Relaxed structures from a DFT study of an O vacancy near the interface of amorphous Al2O3 on β-Ga2O3(-201)

They can include metastable forms and reference structures, such as a clean host or a free molecule. Learned potentials proposed many of the starting structures, and made any amorphous part.

A periodic cell (Al96Ga120O323, charge +1, net moment 1 μB), relaxed in HSE06:
539
Lattice="10.9108 10.5813 0 -10.2616 10.5813 0 0 0 25.3893" pbc="T T T"
Al 0.461 9.933 0.023
Al 0.789 20.531 0.019
Ga -4.615 8.668 0.11
Ga 5.961 8.718 0.103
Ga 3.653 6.685 0.2
Ga 3.991 17.237 0.214
Ga -0.717 2.272 0.341
Ga -0.393 12.826 0.334
Ga 1.67 4.256 0.44
Ga -2.432 10.718 0.406
Ga 8.162 10.74 0.424
Ga 2.011 14.803 0.439
O -5.148 6.937 0.771
O 5.43 6.943 0.782
O 3.688 15.437 0.823
O 3.368 4.878 0.88
O -2.992 9.085 1.033
O 7.608 9.085 1.02
O 0.985 2.676 1.073
O 0.394 5.527 1.067
O -5.816 9.95 1.098
O 4.757 9.953 1.105
O 1.28 13.256 1.088
O 0.704 16.079 1.071
O -1.859 16.69 1.088
O -2.2 6.137 1.171
O -0.679 11.053 1.169
O 9.923 11.055 1.175
O -6.39 12.451 1.201
O 4.197 12.491 1.24
O 6.525 14.598 1.163
O -4.154 14.682 1.23
O 2.6 7.702 1.287
O -0.106 8.499 1.316
O -8.741 10.43 1.321
O 1.837 10.432 1.317
O 6.971 12.015 1.265
O -3.616 12.053 1.262
O -1.548 13.973 1.333
O 2.926 18.273 1.287
O 0.219 19.08 1.321
O -1.772 3.392 1.422
Ga -3.629 16.514 1.793
Ga -5.967 14.174 1.912
Ga -4.143 5.886 2.018
Ga 4.655 14.342 2.086
Ga -1.906 8.027 2.185
Ga -7.374 9.271 2.16
Ga 3.201 9.285 2.163
Ga -8.231 12.169 2.238
Ga 2.389 12.183 2.231
Ga -1.554 18.672 2.203
Ga 1.028 7.201 2.252
Ga 1.359 17.78 2.255
Ga -5.199 11.339 2.411
Ga 5.386 11.372 2.42
Ga -0.876 15.521 2.448
Ga -1.215 4.952 2.491
Ga -3.011 13.483 2.514
Ga 7.587 13.486 2.48
Ga 0.247 10.11 2.623
Ga 0.578 20.701 2.629
O 2.771 3.22 3.114
O 7.102 7.345 3.078
O -3.482 7.369 3.14
O 3.065 13.799 3.146
O 5.247 15.897 3.115
O -0.398 17.299 3.24
O -0.7 6.721 3.265
O -6.95 10.98 3.289
O 3.632 10.968 3.299
O 5.82 13.104 3.335
O -4.797 13.158 3.318
O -2.63 15.241 3.334
O -2.927 4.64 3.365
O 2.066 6.04 3.43
O -6.305 8.188 3.412
O 4.276 8.181 3.41
O 1.477 8.838 3.414
O -1.341 9.458 3.443
O 2.383 16.612 3.424
O 1.798 19.42 3.411
O 0.609 1.087 3.487
O 9.248 9.474 3.458
O 6.453 10.233 3.497
O -4.132 10.26 3.509
O 0.936 11.66 3.478
O 0.238 14.497 3.541
O -0.051 3.928 3.561
O -1.94 12.35 3.593
O 8.643 12.351 3.598
Ga 3.753 6.52 4.032
Ga -4.607 8.535 4.019
Ga 5.98 8.51 4.003
Ga 4.097 17.078 3.957
Ga 1.674 4.359 4.066
Ga 1.964 14.94 4.063
Ga -0.591 2.279 4.157
Ga -2.469 10.684 4.164
Ga 8.096 10.698 4.166
Ga -0.257 12.839 4.162
Ga -0.831 6.882 5.144
Ga -0.51 17.461 5.13
Ga -3.03 4.768 5.218
Ga -7.071 11.103 5.159
Ga 3.517 11.098 5.162
Ga -4.896 13.234 5.204
Ga 5.7 13.228 5.199
Ga -2.702 15.354 5.207
Ga 1.373 8.96 5.259
Ga 1.703 19.536 5.258
O -1.32 5.203 5.718
O 0.851 7.281 5.742
O -7.516 9.429 5.733
O 3.064 9.428 5.747
O -5.364 11.54 5.694
O 5.222 11.534 5.704
O -3.187 13.66 5.717
O 7.398 13.66 5.746
O -0.995 15.78 5.699
O 1.174 17.853 5.72
O 1.501 4.487 5.929
O 3.64 6.631 5.927
O -4.723 8.709 5.894
O 5.864 8.696 5.885
O -6.04 14.438 5.94
O 4.548 14.419 5.947
O 1.812 15.062 5.923
O -3.866 16.539 5.936
O 3.99 17.183 5.859
O -1.656 18.633 5.941
O -0.716 2.391 6
O -4.177 5.961 5.955
O -1.977 8.056 5.957
O 0.202 10.171 5.992
O -2.577 10.842 5.997
O 8.008 10.839 6
O -8.198 12.298 5.965
O 2.386 12.291 5.971
O -0.393 12.971 5.999
O 0.531 20.746 5.989
Ga -6.491 8.354 6.942
Ga 5.173 15.965 6.948
Ga 0.5 1.138 6.991
Ga 2.672 3.26 6.982
Ga -0.301 4.145 6.99
Ga 4.845 5.391 6.968
Ga 1.89 6.244 6.984
Ga -3.536 7.492 6.965
Ga 7.046 7.493 6.959
Ga 4.086 8.359 6.967
Ga -1.358 9.591 6.998
Ga 9.229 9.589 6.99
Ga -4.334 10.487 6.976
Ga 6.254 10.485 6.975
Ga 0.826 11.718 6.998
Ga -2.161 12.613 7.016
Ga 8.426 12.613 7.024
Ga 3.001 13.833 6.976
Ga 0.024 14.726 6.989
Ga 2.22 16.815 6.954
O 2.838 18.372 7.934
O 0.914 2.907 7.996
O -1.864 3.583 8.004
O 3.099 5.024 8
O 0.336 5.667 7.997
O -5.316 7.132 7.975
O 5.28 7.131 7.985
O 2.514 7.794 7.977
O -3.134 9.237 7.993
O 7.455 9.231 7.988
O -5.882 9.905 7.959
O 4.709 9.902 7.968
O -0.953 11.367 8.009
O 9.636 11.364 8.006
O -3.73 12.042 7.984
O 6.86 12.033 7.996
O 1.237 13.488 7.995
O -1.546 14.167 7.991
O 3.422 15.61 7.984
O 0.661 16.251 7.982
O -2.503 6.425 8.216
O -0.319 8.525 8.224
O -8.718 10.645 8.213
O 1.867 10.647 8.221
O -6.537 12.773 8.2
O 4.047 12.771 8.206
O -4.367 14.9 8.207
O 6.216 14.902 8.211
O -2.177 17.003 8.202
O 0.009 19.103 8.213
Ga -3.015 4.766 8.809
Ga -0.814 6.853 8.802
Ga 1.371 8.972 8.79
Ga -7.026 11.093 8.765
Ga 3.562 11.092 8.769
Ga -4.864 13.232 8.797
Ga 5.724 13.231 8.795
Ga -2.689 15.349 8.809
Ga -0.489 17.433 8.794
Ga 1.702 19.546 8.774
Ga -5.41 7.25 9.848
Ga 0.793 3.042 9.861
Ga 2.985 5.148 9.875
Ga 5.179 7.25 9.858
Ga -3.233 9.36 9.862
Ga 7.353 9.36 9.858
Ga -1.062 11.489 9.871
Ga 9.525 11.488 9.867
Ga 1.12 13.621 9.861
Ga 3.31 15.73 9.86
O 0.314 1.352 10.399
O 2.496 3.462 10.401
O 4.681 5.58 10.429
O -3.719 7.68 10.417
O 6.872 7.679 10.416
O -1.542 9.804 10.412
O 9.046 9.802 10.406
O 0.638 11.934 10.402
O 2.823 14.045 10.396
O 5.003 16.162 10.424
O -0.364 4.235 10.637
O -6.574 8.435 10.619
O 4.014 8.434 10.629
O 1.259 9.089 10.644
O -4.394 10.569 10.614
O 6.193 10.566 10.616
O -7.134 11.215 10.623
O 3.453 11.213 10.626
O -2.22 12.691 10.635
O 8.369 12.688 10.637
O -0.041 14.815 10.631
O 1.587 19.667 10.63
O -3.109 4.89 10.673
O 1.834 6.334 10.677
O -0.913 6.987 10.664
O -4.963 13.35 10.656
O 5.625 13.348 10.655
O -2.784 15.472 10.671
O 2.159 16.916 10.665
O -0.588 17.567 10.656
Ga -5.942 9.981 11.624
Ga 4.646 9.982 11.629
Ga -8.906 10.86 11.63
Ga 1.68 10.86 11.636
Ga -3.778 12.108 11.649
Ga 6.81 12.106 11.648
Ga -1.917 3.654 11.66
Ga 0.261 5.763 11.692
Ga -2.694 6.631 11.716
Ga 2.459 7.871 11.671
Ga -0.5 8.736 11.675
Ga -6.727 12.991 11.669
Ga 3.861 12.991 11.666
Ga -1.592 14.237 11.658
Ga -4.56 15.11 11.717
Ga 6.026 15.11 11.713
Ga 0.587 16.344 11.684
Ga -2.367 17.212 11.716
Ga 2.784 18.452 11.662
Ga -0.174 19.316 11.667
O 0.115 10.294 12.623
O -8.279 12.393 12.63
O 2.308 12.396 12.628
O 0.441 20.873 12.617
O -4.266 6.073 12.696
O -2.065 8.181 12.657
O -7.709 9.611 12.665
O 2.878 9.611 12.671
O -5.528 11.756 12.716
O 5.059 11.754 12.715
O -3.331 13.882 12.738
O 7.257 13.881 12.737
O -6.138 14.544 12.658
O 4.45 14.544 12.654
O -3.939 16.654 12.697
O -1.736 18.761 12.655
O -0.871 2.579 12.834
O -1.465 5.418 12.775
O 0.684 7.539 12.791
O -4.903 8.914 12.834
O 5.686 8.912 12.837
O -2.741 11.03 12.839
O 7.848 11.028 12.839
O -0.547 13.163 12.833
O -1.14 15.999 12.771
O 1.01 18.12 12.783
O 1.3 4.677 12.859
O 1.624 15.26 12.852
O 3.466 6.844 12.957
O 3.79 17.427 12.95
Ga 0.822 3 13.394
Ga -3.222 9.357 13.417
Ga 7.368 9.354 13.417
Ga -1.045 11.487 13.353
Ga 9.544 11.484 13.351
Ga 1.146 13.584 13.391
Ga 2.966 5.15 13.463
Ga -5.424 7.274 13.466
Ga 5.163 7.274 13.469
Ga 3.291 15.733 13.456
Al -7.788 9.732 14.435
Al 2.798 9.731 14.44
Al -5.588 11.791 14.522
Al 4.999 11.79 14.521
Al -3.37 13.96 14.537
Al 7.218 13.96 14.536
Al -1.438 5.493 14.6
Al 0.565 7.643 14.606
Al -1.114 16.074 14.597
Al 0.89 18.225 14.6
O -6.132 10.153 14.94
O 4.455 10.152 14.942
O -3.96 12.34 15
O 6.627 12.339 14.999
O -2.035 3.873 15.075
O 0.196 5.976 15.119
O -8.96 10.822 15.147
O 1.626 10.823 15.146
O -1.711 14.454 15.075
O 0.52 16.557 15.113
O 0.742 2.902 15.219
O 2.167 8.237 15.161
O -1.172 11.563 15.188
O 9.415 11.56 15.187
O 1.065 13.485 15.216
O -4.589 15.108 15.214
O 5.998 15.109 15.211
O 2.492 18.82 15.157
O 2.882 5.037 15.269
O -2.562 6.675 15.318
O -5.237 7.374 15.309
O 5.35 7.373 15.312
O -3.316 9.493 15.256
O 7.272 9.49 15.257
O 3.207 15.62 15.262
O -2.238 17.255 15.317
O -0.595 8.756 15.403
O -6.729 12.887 15.366
O 3.857 12.887 15.36
O -0.27 19.338 15.401
Al -4.142 6.069 15.916
Al -3.817 16.649 15.917
Al -8.401 12.288 16.009
Al 2.186 12.29 16.005
Al -2.948 11.254 16.114
Al 7.639 11.255 16.113
Al -6.194 14.476 16.11
Al 4.391 14.477 16.103
Al -0.935 2.728 16.211
Al -5.015 9.055 16.166
Al 5.572 9.053 16.166
Al -0.082 10.356 16.174
Al 10.504 10.355 16.174
Al -0.611 13.31 16.21
Al -2.121 8.295 16.428
Al 8.464 8.296 16.425
Al 1.696 15.743 16.446
Al 1.373 5.16 16.452
Al 2.344 8.316 16.964
Al 2.669 18.898 16.96
O 0.114 1.37 17.124
O -4.613 10.708 17.062
O 5.973 10.706 17.059
O 0.439 11.953 17.122
O -2.283 12.836 17.067
O 8.304 12.837 17.064
O -0.088 4.169 17.185
O -1.862 10.205 17.236
O 8.725 10.206 17.237
O 0.234 14.753 17.18
O 1.51 6.789 17.349
O -3.828 8.08 17.337
O 6.758 8.081 17.339
O -6.632 9.049 17.257
O 3.955 9.046 17.259
O 1.834 17.372 17.343
O 2.67 4.191 17.442
O -3.654 5.248 17.39
O 2.991 14.771 17.432
O -3.329 15.831 17.392
O 1.044 9.459 17.453
O -7.653 11.612 17.549
O 2.935 11.613 17.543
O 1.366 20.038 17.455
O -1.272 7.192 17.708
O -5.158 14.1 17.675
O 5.425 14.101 17.669
O -0.949 17.776 17.705
Al -6.162 10.721 17.916
Al 4.422 10.719 17.91
Al -3.28 13.986 18.083
Al 7.304 13.986 18.079
Al -9.179 11.005 18.283
Al 1.409 11.007 18.279
Al -2.378 5.945 18.355
Al -2.052 16.53 18.356
Al 3.826 4.12 18.735
Al 0.332 7.413 18.689
Al 4.146 14.701 18.727
Al 0.655 18.004 18.682
Al -2.467 11.12 18.814
Al 8.117 11.12 18.815
Al -0.366 4.105 18.913
Al -0.04 14.689 18.909
O -2.117 4.258 18.972
O -1.791 14.842 18.973
Al -3.952 8.27 19.107
Al 6.634 8.271 19.109
O -3.63 12.502 19.176
O 6.952 12.499 19.166
O 0.121 5.741 19.56
O 2.116 7.903 19.634
O 0.446 16.328 19.553
O 2.438 18.493 19.623
O 4.186 5.559 19.684
O -3.105 6.801 19.718
O -5.655 8.341 19.711
O 4.933 8.337 19.72
O -3.035 9.629 19.703
O 7.548 9.633 19.707
O -5.887 11.027 19.671
O 4.694 11.022 19.663
O 4.5 16.144 19.672
O -2.778 17.386 19.72
O 0.46 2.876 19.867
O -0.272 8.578 19.923
O 1.492 10.759 19.95
O -1.12 11.259 19.892
O 9.458 11.266 19.9
O 0.782 13.458 19.86
O 0.046 19.166 19.92
O -9.101 10.762 19.955
O -6.765 13.526 20.015
O 3.811 13.523 20.001
Al 3.618 7.175 20.126
Al 3.939 17.76 20.115
Al -5.035 12.65 20.293
Al 5.541 12.647 20.275
Al 1.94 3.063 20.818
Al 1.241 9.109 20.833
Al -6.171 9.71 20.788
Al 4.417 9.712 20.791
Al 2.261 13.648 20.814
Al 1.56 19.688 20.835
Al -0.065 1.275 20.901
Al -1.52 9.596 20.852
Al 9.061 9.604 20.858
Al 0.264 11.853 20.893
O -4.438 14.299 21.001
O 6.132 14.298 20.979
Al 0.325 5.808 21.306
Al 5.352 15.879 21.343
Al 0.655 16.401 21.297
Al 5.037 5.296 21.354
Al -2.599 6.484 21.388
Al -2.27 17.074 21.388
O 1.67 4.651 21.677
O 1.986 15.235 21.673
O -1.347 5.226 21.842
O -6.491 6.867 21.801
O 4.097 6.86 21.815
O -7.67 9.428 21.76
O 2.918 9.424 21.764
O -1.017 15.816 21.837
O -1.932 8.017 21.914
O 0.023 10.234 21.915
O -1.614 18.609 21.919
O 0.338 20.821 21.92
O 1.569 1.83 21.963
O 0.911 7.298 22.013
O -4.842 12.062 21.998
O 5.73 12.055 21.974
O 1.891 12.407 21.952
O 1.238 17.899 21.994
O -4.177 6.238 22.075
O 6.417 6.241 22.082
O -5.049 9.323 22.087
O 5.535 9.32 22.093
O -1.096 2.204 22.247
O -0.772 12.777 22.235
O -2.431 10.519 22.322
O 8.144 10.526 22.341
Al -4.088 10.64 22.739
Al 6.482 10.651 22.748
O 4.304 4.415 22.794
Al -5.101 7.643 22.815
Al 5.49 7.644 22.82
Al -4.636 13.724 22.784
Al 5.929 13.716 22.76
O 4.612 14.993 22.772
Al -1.701 3.73 22.904
Al -1.359 14.309 22.886
Al 2.655 4.758 23.166
Al -0.988 11.208 23.201
Al 9.592 11.22 23.21
Al 2.969 15.335 23.169
O -3.397 3.695 23.499
Al -7.475 9.412 23.544
Al 3.103 9.408 23.549
O -3.045 14.286 23.524
Al 1.738 1.725 23.681
Al 0.975 7.362 23.738
Al -1.956 8.291 23.655
Al 2.057 12.296 23.67
Al 1.314 17.961 23.719
Al -1.635 18.89 23.659
O -3.666 7.969 23.982
O 6.918 7.967 23.997
O -7.197 11.116 24.091
O 3.372 11.109 24.101
O 2.076 3.414 24.167
O 2.204 6.124 24.234
O -0.724 7.035 24.244
O -6.314 8.163 24.186
O 4.269 8.157 24.196
O 2.384 13.981 24.154
O 2.516 16.712 24.215
O -0.384 17.631 24.227
O 1.531 8.941 24.265
O 1.861 19.538 24.263
O 0.242 1.03 24.363
O -0.841 4.141 24.421
O -1.165 9.716 24.402
O 9.423 9.729 24.409
O 0.562 11.601 24.358
O -4.961 13.017 24.445
O 5.59 12.998 24.408
O -0.484 14.71 24.392
O -4.369 10.5 24.498
O 6.182 10.5 24.502
O -1.999 12.224 24.665
O 8.582 12.255 24.689
Al -5.752 11.537 25.114
Al 4.803 11.56 25.144
Al 7.135 13.458 25.148
Al -3.382 13.433 25.159
Al -0.641 16.229 25.248
Al -1.014 5.657 25.303
